Relaxed structures from a DFT study of interstitial O near the interface of amorphous Al2O3 on amorphous InGa3Zn2O8

They can include metastable forms and reference structures, such as a clean host or a free molecule. Learned potentials proposed many of the starting structures, and made any amorphous part.

A periodic cell (Al52Ga30In10O159Zn20), relaxed in r2SCAN:
271
Lattice="11 0 0 0 11 0 0 0 25.3497" pbc="T T T"
O 7.841 9.328 0.219
Ga 8.403 3.863 0.25
O 0.285 9.876 0.267
In 2.477 3.823 0.487
O 5.497 7.073 0.514
Zn 7.455 0.264 0.67
Zn 3.621 0.664 0.671
Ga 9.575 9.066 0.921
Ga 5.504 5.141 0.972
Ga 3.433 7.251 0.971
O 5.781 3.135 1.237
O 3.648 5.383 1.232
O 8.988 5.426 1.183
O 1.52 7.699 1.173
In 0.001 6.16 1.268
O 2.974 2.217 1.727
O 8.973 2.792 1.653
Zn 10.909 2.822 1.719
O 3.296 10.084 1.724
O 0.349 0.945 1.754
Zn 1.448 9.68 1.883
O 8.973 10.51 2.132
O 6.257 0.308 2.215
O 0.803 4.404 2.328
O 9.86 7.776 2.324
Ga 6.042 2.052 2.651
O 3.945 7.774 2.745
O 5.996 5.497 2.785
Zn 8.298 6.389 2.752
O 7.208 7.975 2.975
Ga 10.281 0.334 3.152
Zn 8.666 3.682 3.29
Ga 5.61 7.256 3.38
Ga 3.861 9.824 3.438
Ga 2.83 1.959 3.502
In 7.294 9.968 3.471
O 0.388 9.796 3.592
O 0.933 6.673 3.827
O 4.651 2.512 3.891
Zn 4.766 4.543 3.893
O 7.283 2.43 3.964
Ga 10.707 8.042 3.956
Ga 1.272 4.767 4.08
O 2.892 0.292 4.169
O 10.022 1.804 4.292
O 8.694 5.245 4.315
Zn 2.778 7.099 4.272
O 5.424 9.692 4.392
O 1.76 2.907 4.613
O 3.106 5.189 4.671
O 8.655 10.64 4.934
O 2.951 8.854 5.022
Zn 1.603 10.293 5.13
Ga 8.321 1.49 5.217
O 5.182 7.186 5.191
Ga 5.502 2.434 5.583
O 5.906 4.246 5.618
O 10.033 7.971 5.631
O 0.517 4.675 5.821
Zn 10.717 2.869 5.862
Ga 4.604 8.817 5.984
O 6.659 1.116 6.121
In 7.81 4.972 6.231
Zn 4.796 5.813 6.418
O 8.766 2.839 6.502
In 2.438 3.839 6.546
Zn 10.75 6.305 6.6
In 9.135 9.551 6.707
O 0.553 10.264 6.69
O 4.058 2.425 6.75
O 4.533 10.42 6.989
O 7.098 9.146 7.221
Ga 6.308 10.788 7.398
O 0.961 2.433 7.452
O 9.198 5.712 7.502
O 1.355 7.025 7.459
O 6.31 5.992 7.658
Zn 1.5 0.555 7.77
O 3.632 5.069 7.757
O 4.211 8.029 7.8
Ga 0.865 8.712 7.772
O 8.869 0.236 8.097
Ga 4.446 1.91 8.464
In 8.049 2.203 8.488
O 10.126 8.798 8.462
O 6.129 1.157 8.703
Zn 2.889 6.684 8.714
Ga 3.859 9.774 8.681
In 6.183 7.809 8.779
O 3.152 0.723 8.894
O 2.022 9.53 8.895
Ga 5.46 4.817 8.959
O 7.137 3.983 9.085
Ga 0.38 2.732 9.219
Zn 8.784 5.122 9.276
O 9.662 3.216 9.543
O 5.497 9.701 9.622
O 0.256 0.871 9.723
O 4.511 3.286 9.675
O 1.62 3.958 9.823
Ga 9.589 10.946 9.812
Ga 9.515 7.896 9.928
O 4.863 6.288 9.967
O 7.791 7.305 9.977
Zn 1.916 0.046 10.372
O 10.08 6.224 10.384
Zn 6.295 0.241 10.573
O 8.205 1.015 10.573
O 2.121 6.929 10.624
Ga 3.088 3.351 10.828
O 9.805 9.475 10.983
In 0.761 5.396 11.202
O 3.014 9.808 11.311
O 2.45 1.754 11.504
In 9.159 2.611 11.677
Zn 7.845 6.323 11.742
Ga 4.434 6.376 11.768
Ga 2.203 8.303 11.89
O 3.528 4.682 12.046
O 5.309 1.039 12.052
O 0.008 3.54 12.069
O 8.204 4.472 12.127
O 6.081 6.927 12.4
Zn 3.668 0.178 12.527
O 10.284 1.063 12.801
Ga 1.058 1.567 12.769
Ga 9.861 9.127 12.843
O 3.499 7.49 12.976
O 8.509 7.857 12.96
O 0.638 8.351 12.987
O 0.669 5.666 13.302
Ga 6.182 1.886 13.394
O 1.953 0.068 13.482
Ga 6.747 8.266 13.526
O 8.028 2.127 13.614
O 5.989 3.699 13.652
Al 0.162 4.08 13.845
Zn 4.107 4.141 13.773
Al 7.83 4.111 13.818
O 6.587 10.065 13.762
O 1.381 2.802 14.038
Al 0.723 7.091 14.276
O 9.721 10.043 14.431
Ga 9.452 0.96 14.572
O 9.539 4.039 14.581
O 7.507 5.634 14.772
Al 3.762 7.537 14.815
O 4.214 5.732 15.004
O 5.529 1.389 15.112
O 5.781 7.644 15.075
O 3.392 9.342 15.079
Al 2.021 10.504 15.127
O 2.112 6.852 15.276
O 10.352 7.313 15.328
Al 6.498 10.873 15.3
O 3.322 3.457 15.518
Al 5.891 5.818 15.607
Al 8.787 6.524 15.714
Al 1.517 2.533 15.814
Al 2.558 5.167 15.85
O 8.09 0.394 15.91
O 10.567 1.929 15.868
O 0.854 4.324 15.865
Al 9.976 9.028 15.941
O 2.34 0.975 16.04
O 0.704 9.694 16.041
O 8.292 8.248 16.08
Al 4.825 2.72 16.174
Al 9.849 3.589 16.368
O 5.857 4.153 16.466
O 5.768 9.84 16.498
Al 6.617 8.25 16.723
Al 4.102 9.405 16.722
O 8.154 2.896 16.948
O 9.037 5.211 16.912
O 4.108 7.688 16.994
O 6.732 6.409 17.158
Al 7.373 4.448 17.352
Al 8.047 1.236 17.476
O 2.655 5.342 17.598
O 4.394 1.976 17.675
O 2.96 10.229 17.66
O 1.633 2.606 17.757
Al 1.204 9.668 17.778
Al 2.769 1.06 17.922
Al 2.939 7.02 18.127
O 10.274 9.165 18.119
O 10.406 3.509 18.178
O 1.478 7.994 18.221
O 6.618 0.644 18.325
Al 1.262 4.378 18.312
O 6.919 8.583 18.447
O 9.444 0.857 18.497
Al 0.012 1.849 18.536
O 0.984 0.267 18.578
O 0.196 5.775 18.555
Al 9.544 5.101 18.939
Al 7.334 6.88 18.908
Al 10.83 7.476 18.937
O 7.594 4.828 19.066
O 9.077 6.91 19.06
Al 5.228 1.592 19.233
Al 6.468 10.114 19.377
Al 9.542 10.287 19.36
O 3.487 0.964 19.688
O 4.823 9.406 19.66
O 3.553 6.861 19.758
O 1.933 4.295 20.039
O 6.091 2.949 20.102
O 6.066 6.5 20.083
O 0.568 1.956 20.249
O 8.046 10.065 20.23
Al 1.073 0.214 20.483
Al 6.219 4.742 20.498
O 2.148 9.777 20.549
O 5.839 0.518 20.645
Al 4.993 7.871 20.624
O 9.864 4.732 20.659
O 0.253 7.525 20.664
Al 3.833 10.479 20.692
Al 3.029 5.517 20.752
O 10.52 10.393 20.796
Al 1.415 3.085 21.248
O 4.454 4.598 21.243
Al 6.644 1.908 21.492
Al 0.13 5.848 21.526
Al 1.786 8.188 21.497
O 6.291 8.625 21.675
O 3.641 8.329 21.844
O 1.907 6.285 21.887
Al 7.694 9.579 21.899
O 8.343 2.359 21.988
O 7.256 4.872 22.034
Al 8.966 4.236 22.146
O 1.142 0.459 22.276
O 2.799 2.583 22.284
O 0.485 4.019 22.391
O 4.008 10.985 22.495
Al 10.727 10.207 22.6
O 9.178 9.05 22.724
Al 4.24 3.606 22.765
O 9.849 6.045 22.754
O 7.215 0.089 22.883
O 5.708 2.543 22.878
O 5.131 6.549 22.983
O 0.906 8.851 23.027
Al 2.603 0.946 23.057
Al 4.226 8.062 23.443
Al 8.535 1.355 23.465
Al 6.615 5.654 23.493
Al 5.487 10.81 23.499
Al 9.278 7.461 23.551
O 4.657 5.283 23.705
O 10.047 0.476 23.871
O 9.335 3.777 23.951
O 7.595 7.061 24.034
Al 0.099 3.971 24.077
O 5.433 9.154 24.163
O 4.036 3.226 24.544
O 2.935 7.935 24.599
O 2.174 0.569 24.7
Al 5.768 2.534 24.797
Al 1.105 8.362 24.765
O 5.263 0.784 24.946
O 7.61 1.899 24.886
O 6.753 4.536 24.907
O 0.985 5.157 25.015
O 10.316 7.687 24.983
O 0.551 2.59 25.098
Al 6.626 8.169 25.06
Al 0.46 0.739 25.231

A periodic cell (Al52Ga30In10O159Zn20), relaxed in r2SCAN:
271
Lattice="11 0 0 0 11 0 0 0 25.3497" pbc="T T T"
Ga 8.33 3.918 0.226
O 7.824 9.328 0.213
O 0.278 9.882 0.283
In 2.368 3.871 0.596
O 5.528 7.101 0.618
Zn 7.414 0.246 0.66
Zn 3.606 0.663 0.674
Ga 9.557 9.081 0.919
Ga 5.502 5.175 0.967
Ga 3.42 7.264 0.984
O 5.823 3.161 1.215
O 3.643 5.386 1.242
O 8.901 5.476 1.153
O 1.502 7.695 1.188
In 10.94 6.184 1.261
O 8.902 2.848 1.637
O 2.964 2.224 1.738
Zn 10.823 2.821 1.732
O 3.274 10.1 1.742
O 0.312 0.96 1.764
Zn 1.433 9.659 1.896
O 8.949 10.515 2.134
O 6.235 0.325 2.213
O 0.766 4.406 2.323
O 9.836 7.784 2.327
Ga 6.028 2.072 2.641
O 5.987 5.494 2.797
Zn 8.261 6.404 2.765
O 3.914 7.785 2.76
O 7.199 7.989 3.036
Ga 10.257 0.327 3.165
Zn 8.611 3.708 3.291
Ga 5.588 7.263 3.364
Ga 2.816 1.96 3.514
Ga 3.838 9.834 3.454
In 7.271 9.988 3.48
O 0.369 9.795 3.598
O 0.914 6.675 3.836
O 4.638 2.524 3.884
Zn 4.749 4.556 3.902
O 7.259 2.437 3.97
Ga 10.686 8.042 3.961
Ga 1.247 4.774 4.083
O 2.873 0.301 4.191
O 10.005 1.822 4.279
O 8.686 5.261 4.322
Zn 2.759 7.105 4.294
O 5.402 9.714 4.404
O 1.738 2.915 4.611
O 3.082 5.189 4.67
O 8.657 10.654 4.927
O 2.929 8.864 5.037
Zn 1.579 10.299 5.137
Ga 8.313 1.502 5.217
O 5.146 7.193 5.183
Ga 5.5 2.442 5.574
O 5.9 4.256 5.622
O 10.02 7.976 5.638
O 0.503 4.68 5.827
Zn 10.71 2.871 5.86
Ga 4.588 8.824 5.989
O 6.652 1.119 6.116
In 7.802 4.983 6.24
Zn 4.791 5.825 6.421
O 8.758 2.847 6.503
In 2.43 3.846 6.545
Zn 10.741 6.312 6.604
O 4.054 2.432 6.742
In 9.13 9.563 6.707
O 0.528 10.273 6.694
O 4.524 10.427 6.996
O 7.094 9.155 7.218
O 0.957 2.434 7.449
Ga 6.299 10.794 7.396
O 9.192 5.721 7.509
O 1.348 7.034 7.455
O 6.306 6.003 7.657
Zn 1.497 0.555 7.774
O 3.626 5.077 7.756
O 4.205 8.036 7.807
Ga 0.854 8.718 7.772
O 8.869 0.244 8.098
Ga 4.444 1.918 8.456
In 8.048 2.208 8.49
O 10.118 8.807 8.469
O 6.128 1.165 8.699
Zn 2.882 6.689 8.714
Ga 3.855 9.782 8.688
In 6.182 7.819 8.781
O 3.151 0.735 8.897
O 2.013 9.55 8.883
Ga 5.459 4.825 8.958
O 7.136 3.991 9.079
Ga 0.38 2.735 9.217
Zn 8.784 5.123 9.281
O 9.662 3.222 9.543
O 5.498 9.71 9.622
O 0.255 0.877 9.726
O 4.511 3.294 9.669
O 1.62 3.962 9.821
Ga 9.592 10.946 9.811
Ga 9.511 7.904 9.934
O 4.865 6.295 9.969
O 7.786 7.319 9.984
Zn 1.917 0.055 10.373
O 10.067 6.229 10.396
Zn 6.302 0.246 10.568
O 8.209 1.018 10.573
O 2.104 6.936 10.612
Ga 3.089 3.356 10.824
O 9.808 9.481 10.989
In 0.757 5.399 11.2
O 3.02 9.807 11.295
O 2.458 1.757 11.501
In 9.17 2.608 11.679
Zn 7.864 6.321 11.742
Ga 4.455 6.374 11.772
Ga 2.21 8.302 11.882
O 5.319 1.041 12.048
O 3.538 4.685 12.042
O 0.015 3.541 12.069
O 8.211 4.468 12.127
O 6.098 6.917 12.409
Zn 3.682 0.174 12.515
O 10.297 1.059 12.804
Ga 1.07 1.563 12.769
Ga 9.874 9.129 12.849
O 3.511 7.492 12.966
O 8.526 7.853 12.965
O 0.651 8.354 12.986
O 0.679 5.668 13.299
Ga 6.194 1.883 13.39
O 1.973 0.064 13.475
Ga 6.764 8.262 13.528
O 8.04 2.125 13.613
O 6 3.695 13.654
Al 0.176 4.081 13.846
Zn 4.117 4.141 13.767
Al 7.841 4.108 13.819
O 6.599 10.061 13.755
O 1.396 2.801 14.032
Al 0.737 7.093 14.275
O 9.734 10.04 14.44
Ga 9.465 0.956 14.575
O 9.552 4.037 14.581
O 7.521 5.629 14.775
Al 3.777 7.536 14.808
O 4.228 5.731 14.998
O 5.54 1.384 15.106
O 5.797 7.642 15.076
O 3.418 9.339 15.075
Al 2.048 10.502 15.12
O 2.128 6.852 15.271
O 10.371 7.309 15.332
Al 6.508 10.868 15.294
O 3.335 3.458 15.513
Al 5.903 5.82 15.607
Al 8.805 6.521 15.709
Al 1.536 2.535 15.807
Al 2.572 5.169 15.848
O 8.096 0.396 15.904
O 10.585 1.927 15.87
O 0.869 4.324 15.856
O 2.358 0.977 16.031
Al 9.996 9.024 15.953
O 0.73 9.687 16.026
O 8.308 8.242 16.075
Al 4.841 2.721 16.162
Al 9.863 3.585 16.365
O 5.869 4.154 16.462
O 5.789 9.835 16.497
Al 6.639 8.248 16.725
Al 4.124 9.396 16.722
O 8.166 2.894 16.945
O 9.053 5.209 16.912
O 4.123 7.68 16.994
O 6.747 6.406 17.162
Al 7.388 4.449 17.343
Al 8.05 1.232 17.472
O 2.67 5.337 17.597
O 2.978 10.229 17.645
O 4.417 1.978 17.664
O 1.651 2.602 17.753
Al 1.23 9.663 17.758
Al 2.791 1.058 17.91
Al 2.958 7.015 18.131
O 10.282 9.156 18.082
O 10.425 3.506 18.172
O 1.495 7.994 18.215
O 6.632 0.631 18.333
Al 1.281 4.373 18.316
O 6.949 8.583 18.449
O 9.463 0.852 18.468
Al 0.026 1.838 18.51
O 0.999 0.253 18.566
O 0.216 5.773 18.552
Al 9.563 5.097 18.928
Al 7.349 6.884 18.912
Al 10.849 7.475 18.928
O 7.608 4.811 19.061
O 9.094 6.903 19.059
Al 5.249 1.575 19.217
Al 9.562 10.285 19.331
Al 6.474 10.083 19.403
O 4.814 9.379 19.64
O 3.506 0.962 19.667
O 3.559 6.85 19.763
O 6.106 2.918 20.127
O 1.938 4.286 20.054
O 6.083 6.494 20.085
O 0.556 1.932 20.232
O 8.075 10.114 20.217
Al 1.08 0.194 20.469
Al 6.262 4.731 20.475
O 5.82 0.488 20.64
O 9.89 4.73 20.649
O 2.179 9.778 20.563
O 0.274 7.536 20.653
Al 5.007 7.86 20.651
Al 3.865 10.483 20.677
Al 3.03 5.526 20.77
O 10.538 10.357 20.768
Al 1.373 3.068 21.236
O 4.478 4.597 21.2
Al 6.671 1.846 21.5
Al 0.133 5.869 21.508
Al 1.815 8.187 21.509
O 6.335 8.681 21.59
O 1.895 6.275 21.894
O 3.66 8.285 21.866
Al 7.726 9.608 21.879
O 8.356 2.353 21.992
O 7.29 4.869 22.001
Al 8.99 4.234 22.138
O 2.775 2.477 22.203
O 1.11 0.434 22.27
O 0.458 3.974 22.406
Al 4.222 3.446 22.511
O 4.006 10.97 22.49
Al 10.733 10.195 22.587
O 9.868 6.055 22.742
O 9.193 9.066 22.718
O 7.207 0.114 22.861
O 5.683 2.501 22.865
O 0.91 8.841 23.032
Al 2.577 0.877 23.05
O 5.137 6.482 23.175
Al 6.635 5.74 23.405
Al 8.55 1.356 23.47
Al 9.308 7.475 23.543
Al 4.26 7.917 23.455
Al 5.471 10.768 23.501
O 10.048 0.475 23.881
O 9.307 3.801 23.96
O 3.951 4.398 23.981
O 7.649 7.07 24.041
Al 0.076 3.97 24.09
O 5.432 9.124 24.146
O 2.94 7.949 24.623
O 2.156 0.559 24.704
O 3.948 3.026 24.654
Al 5.819 2.529 24.778
O 6.631 4.541 24.797
Al 1.117 8.368 24.773
O 5.258 0.784 24.939
O 7.606 1.901 24.873
O 0.926 5.173 25.034
O 10.322 7.702 24.987
Al 6.619 8.146 25.04
O 0.533 2.598 25.121
Al 0.446 0.741 25.248

A periodic cell (Al52Ga30In10O159Zn20), relaxed in r2SCAN:
271
Lattice="11 0 0 0 11 0 0 0 25.3497" pbc="T T T"
Ga 8.403 3.942 0.24
O 7.904 9.395 0.296
O 0.252 9.995 0.345
In 2.52 3.914 0.428
Zn 3.563 0.683 0.678
Zn 7.598 0.352 0.751
O 5.712 7.157 0.788
Ga 5.589 5.197 0.993
Ga 3.564 7.311 0.988
O 1.633 7.748 1.034
Ga 9.604 9.127 0.986
O 5.795 3.188 1.22
O 3.733 5.45 1.172
O 9.019 5.494 1.153
In 0.055 6.246 1.197
O 8.94 2.846 1.634
O 2.993 2.321 1.686
Zn 10.895 2.949 1.726
O 0.366 1.08 1.795
Zn 1.518 9.656 1.881
O 3.316 10.214 1.861
O 6.293 0.346 2.2
O 9.012 10.587 2.192
O 0.816 4.524 2.308
O 9.941 7.814 2.342
Ga 6.039 2.087 2.63
O 6.053 5.484 2.827
Zn 8.382 6.417 2.781
O 3.988 7.839 2.754
O 7.315 7.998 3.143
Ga 10.343 0.41 3.175
Zn 8.652 3.683 3.308
Ga 5.67 7.278 3.304
Ga 2.817 2.032 3.461
Ga 3.894 9.961 3.548
In 7.322 10.02 3.496
O 0.436 9.853 3.593
O 1.029 6.772 3.835
O 4.655 2.549 3.869
Zn 4.789 4.576 3.913
O 7.272 2.432 3.973
Ga 10.769 8.099 3.981
Ga 1.294 4.862 4.066
O 2.907 0.423 4.268
O 10.016 1.868 4.306
O 8.74 5.245 4.328
Zn 2.877 7.165 4.303
O 5.472 9.806 4.455
O 1.747 2.992 4.563
O 3.134 5.23 4.684
O 2.997 8.942 5.045
O 8.671 10.682 4.976
O 5.169 7.228 5.14
Zn 1.62 10.354 5.15
Ga 8.33 1.522 5.243
Ga 5.501 2.448 5.567
O 5.914 4.26 5.634
O 10.074 8.006 5.646
Zn 10.714 2.95 5.848
O 0.537 4.739 5.811
Ga 4.668 8.851 5.998
O 6.676 1.17 6.169
In 7.815 4.995 6.234
Zn 4.81 5.866 6.396
O 8.775 2.879 6.518
In 2.452 3.872 6.516
Zn 10.757 6.334 6.62
O 4.051 2.436 6.733
In 9.125 9.555 6.712
O 0.567 10.295 6.71
O 4.559 10.449 7.02
O 7.086 9.147 7.216
O 0.957 2.475 7.43
Ga 6.337 10.81 7.416
O 9.197 5.751 7.508
O 1.36 7.051 7.477
O 6.316 6.016 7.644
Zn 1.516 0.609 7.741
O 3.654 5.09 7.741
O 4.231 8.04 7.785
Ga 0.872 8.741 7.778
O 8.825 0.236 8.097
Ga 4.439 1.907 8.442
In 8.027 2.218 8.483
O 10.128 8.832 8.476
O 6.117 1.161 8.731
Zn 2.899 6.701 8.711
Ga 3.869 9.775 8.682
In 6.186 7.812 8.79
O 3.131 0.734 8.884
Ga 5.434 4.823 8.922
O 2.044 9.5 8.923
O 7.119 4 9.069
Ga 0.363 2.736 9.2
Zn 8.773 5.13 9.269
O 9.646 3.22 9.536
O 5.493 9.689 9.649
O 0.242 0.871 9.702
O 4.496 3.286 9.653
O 1.609 3.948 9.817
Ga 9.579 10.936 9.8
Ga 9.521 7.891 9.925
O 4.852 6.291 9.951
O 7.797 7.295 9.978
Zn 1.901 0.024 10.35
O 10.086 6.22 10.382
Zn 6.293 0.234 10.58
O 8.201 1.004 10.574
O 2.137 6.909 10.636
Ga 3.078 3.329 10.809
O 9.795 9.468 10.986
In 0.763 5.382 11.198
O 3 9.801 11.319
O 2.442 1.734 11.495
In 9.152 2.594 11.666
Zn 7.834 6.297 11.732
Ga 4.408 6.36 11.748
Ga 2.197 8.293 11.893
O 3.515 4.66 12.031
O 5.297 1.028 12.053
O 0.001 3.517 12.059
O 8.193 4.448 12.124
O 6.064 6.892 12.389
Zn 3.654 0.172 12.519
O 10.27 1.039 12.794
Ga 1.044 1.541 12.751
Ga 9.847 9.1 12.837
O 3.487 7.465 12.977
O 8.497 7.825 12.958
O 0.627 8.325 12.986
O 0.664 5.636 13.3
Ga 6.174 1.861 13.394
O 1.937 0.046 13.474
Ga 6.73 8.231 13.51
O 8.018 2.101 13.612
O 5.979 3.672 13.659
Al 0.148 4.049 13.833
Zn 4.095 4.112 13.751
Al 7.822 4.078 13.813
O 6.565 10.026 13.755
O 1.358 2.765 14.032
Al 0.713 7.063 14.271
O 9.707 10.012 14.427
Ga 9.44 0.928 14.559
O 9.529 4.009 14.576
O 7.498 5.596 14.77
Al 3.747 7.495 14.809
O 4.198 5.691 14.995
O 5.515 1.351 15.105
O 5.767 7.602 15.066
O 3.373 9.303 15.072
Al 2.005 10.468 15.11
O 2.098 6.81 15.276
O 10.344 7.279 15.325
Al 6.48 10.835 15.291
O 3.303 3.416 15.496
Al 5.876 5.77 15.592
Al 8.783 6.485 15.701
Al 1.492 2.487 15.805
Al 2.534 5.116 15.829
O 8.074 0.357 15.894
O 10.551 1.886 15.872
O 0.826 4.278 15.857
Al 9.959 8.993 15.937
O 2.324 0.933 16.034
O 0.691 9.657 16.027
O 8.276 8.205 16.065
Al 4.808 2.687 16.153
Al 9.854 3.56 16.361
O 5.845 4.112 16.458
O 5.753 9.8 16.494
Al 6.599 8.201 16.696
Al 4.083 9.363 16.709
O 8.152 2.866 16.935
O 9.034 5.178 16.911
O 4.092 7.646 16.982
O 6.716 6.361 17.15
Al 7.364 4.413 17.342
Al 8.045 1.206 17.451
O 2.637 5.279 17.575
O 4.377 1.949 17.656
O 2.951 10.189 17.657
O 1.613 2.558 17.753
Al 1.191 9.628 17.757
Al 2.753 1.021 17.91
Al 2.911 6.957 18.091
O 10.246 9.121 18.096
O 10.39 3.461 18.187
O 1.464 7.953 18.195
O 6.609 0.626 18.297
Al 1.269 4.321 18.33
O 6.905 8.535 18.42
O 9.413 0.796 18.499
Al 10.989 1.792 18.534
O 0.973 0.214 18.572
O 0.204 5.724 18.573
Al 9.541 5.06 18.929
Al 7.327 6.83 18.887
Al 10.826 7.436 18.918
O 9.071 6.869 19.039
O 7.583 4.784 19.062
Al 5.208 1.577 19.209
Al 6.442 10.084 19.301
Al 9.481 10.213 19.355
O 4.82 9.358 19.64
O 3.476 0.942 19.665
O 3.553 6.756 19.704
O 1.971 4.219 20.047
O 6.052 2.915 20.134
O 6.07 6.468 20.089
O 0.547 1.893 20.246
O 7.971 9.963 20.241
Al 1.052 0.144 20.473
Al 6.237 4.711 20.534
Al 4.92 7.8 20.536
O 5.797 0.462 20.59
O 0.249 7.518 20.634
O 2.18 9.744 20.584
O 9.852 4.729 20.661
Al 3.865 10.48 20.676
Al 3.014 5.483 20.789
O 10.48 10.35 20.763
Al 1.386 3.025 21.244
O 4.45 4.609 21.371
Al 6.643 1.801 21.488
Al 0.099 5.861 21.504
Al 1.781 8.149 21.534
O 3.645 8.157 21.817
O 6.14 8.541 21.803
O 1.856 6.237 21.872
Al 7.573 9.538 21.928
O 8.34 2.327 21.963
O 7.308 4.869 22.019
Al 8.973 4.154 22.12
O 1.09 0.373 22.274
O 2.767 2.452 22.255
O 0.444 3.948 22.377
O 4.018 10.942 22.485
Al 10.648 10.197 22.571
Al 4.21 3.412 22.666
O 9.098 9.082 22.716
O 7.144 0.129 22.819
O 5.706 2.474 22.846
O 9.915 6.079 22.791
O 0.755 8.778 22.984
Al 2.558 0.815 23.051
Al 4.688 7.998 23.212
O 5.191 6.369 23.392
Al 8.505 1.345 23.461
Al 6.753 5.748 23.466
Al 9.373 7.521 23.561
Al 5.446 10.853 23.584
O 10.01 0.484 23.869
O 9.302 3.811 23.933
Al 0.071 4.025 24.061
O 7.717 7.115 24.089
O 5.601 9.208 24.216
O 4.116 3.529 24.425
O 3.36 7.858 24.521
O 2.789 9.242 24.612
O 2.112 0.714 24.714
Al 5.766 2.626 24.779
O 6.731 4.565 24.848
Al 1.082 8.592 24.759
O 5.138 0.919 24.929
O 7.583 1.899 24.87
O 1.014 5.197 24.961
O 10.351 7.793 25.022
O 0.467 2.668 25.12
Al 6.73 8.195 25.143
Al 0.417 0.839 25.273
